Relaxed structures from a DFT study of the aqueous cleavage of the Al-O bond of AlF2(H2O)-OAl(OH)2(H2O) (a cluster model of Al2O3) by H2O2 (keeping its O-O bond); 3 further explicit waters

They can include metastable forms and fragments. Learned potentials proposed many of the starting structures.

The reactants' complex (2 Al, 2 F, 14 H and 10 O atoms, singlet), relaxed in B3LYP-D4 in a continuum of water:
28
pbc="F F F"
O 2.156 0.479 -2.007
Al 1.839 0.384 -0.281
O 2.54 1.639 0.737
O 2.045 -1.231 0.369
O 0.074 0.851 -0.246
Al -1.097 1.344 1.068
O 0.347 2.36 1.847
F -1.184 0.205 2.363
F -2.136 2.702 1.223
O -0.48 -1.272 -3.048
O -0.298 0.155 -2.924
O -1.78 -1.908 -0.755
O -2.476 0.49 0.003
O -0.248 -2.235 1.386
H 2.88 -0.043 -2.378
H 3.319 1.436 1.273
H -0.929 -1.513 -2.193
H 2.776 -1.386 0.983
H 0.341 2.546 2.798
H 1.299 2.146 1.555
H -1.204 -2.142 0.035
H 0.69 0.235 -2.761
H -0.341 0.643 -1.116
H -2.435 -2.618 -0.842
H -2.327 -0.46 -0.303
H -3.397 0.573 0.294
H 0.626 -1.91 1.039
H -0.599 -1.469 1.882

The products' complex (2 Al, 2 F, 14 H and 10 O atoms, singlet), relaxed in B3LYP-D4 in a continuum of water:
28
pbc="F F F"
O 1.644 -2.565 0.21
Al 1.673 -0.912 0.766
O 2.905 -0.269 1.786
O 0.115 -0.603 1.636
O 1.59 -0.053 -0.838
Al -1.899 -1.186 -1.324
O -1.886 -1.578 0.385
F -2.236 0.489 -1.458
F -3.067 -2.072 -2.179
O 0.051 -2.754 -1.951
O -0.289 -1.339 -2.096
O -1.261 2.629 -0.152
O 1.358 2.509 -0.877
O -0.501 1.806 2.332
H 1.529 -3.279 0.852
H 3.826 -0.289 1.496
H -0.123 0.335 1.952
H -0.717 -1.006 1.185
H 0.884 -0.461 -1.44
H -2.059 -2.492 0.653
H 0.644 -2.754 -1.143
H 1.516 0.964 -0.883
H -1.817 3.408 -0.306
H -1.689 1.886 -0.634
H 0.402 2.664 -0.669
H 1.502 2.901 -1.752
H -0.857 2.179 1.487
H -1.237 1.841 2.963

An intermediate (2 Al, 2 F, 14 H and 10 O atoms, singlet), relaxed in B3LYP-D4 in a continuum of water:
28
pbc="F F F"
O -2.257 -2.124 -0.733
Al -2.243 -0.444 -1.268
O -3.294 -0.257 -2.643
O -2.546 0.595 0.135
O -0.548 0.064 -1.645
Al 0.812 1.12 -0.817
O 1.696 -0.586 -0.403
F 1.751 1.296 -2.287
F -0.12 2.603 -0.94
O -0.22 0.995 0.966
O 0.012 0.04 2.012
O 2.594 0.83 2.537
O 2.219 1.996 0.22
O -0.036 -2.271 0.671
H -2.398 -2.815 -1.395
H -3.349 0.612 -3.064
H -1.235 0.896 0.75
H -3.248 0.36 0.757
H 1.125 -1.332 -0.068
H 2.483 -0.563 0.164
H 2.636 1.407 3.315
H -0.045 -0.853 1.561
H -0.211 -0.287 -2.484
H 1.68 0.461 2.53
H 3.057 2.103 -0.257
H 2.443 1.626 1.13
H 0.134 -3.119 1.107
H -0.891 -2.354 0.149

An intermediate (2 Al, 2 F, 14 H and 10 O atoms, singlet), relaxed in B3LYP-D4 in a continuum of water:
28
pbc="F F F"
O -0.923 2.828 -0.384
Al 0.34 1.787 0.215
O 1.921 2.401 0.554
O -0.212 0.997 1.761
O 0.418 0.455 -1.01
Al -0.726 -0.963 -1.345
O 0.9 -2.072 -1.692
F -1.143 -1.25 -2.988
F -1.048 -2.06 -0.033
O -2.51 1.118 -1.728
O -2.241 -0.022 -0.865
O 0.633 -1.433 2.019
O -2.762 0.697 1.601
O 2.757 -1.708 0.22
H -1.329 3.485 0.197
H 2.397 2.888 -0.131
H -1.227 0.889 1.823
H 0.176 0.066 1.933
H 1.304 -1.991 -2.57
H 1.639 -2.003 -1.028
H -2.009 1.846 -1.269
H 1.306 0.335 -1.384
H -0.03 -1.813 1.404
H 1.472 -1.509 1.513
H -2.659 0.375 0.653
H -3.128 -0.05 2.099
H 3.421 -2.401 0.365
H 3.265 -0.893 0.071

A reactant or product on its own (1 Al, 2 F, 3 H and 3 O atoms, singlet), relaxed in B3LYP-D4 in a continuum of water:
9
pbc="F F F"
O 1.074 -0.338 1.712
O 0.159 -1.215 0.984
Al -0.73 -0.157 -0.108
O 0.528 0.595 -1.239
F -1.484 1.186 0.573
F -1.773 -1.109 -1.028
H 0.687 -0.337 2.605
H 1.233 0.058 -1.644
H 0.307 1.317 -1.856
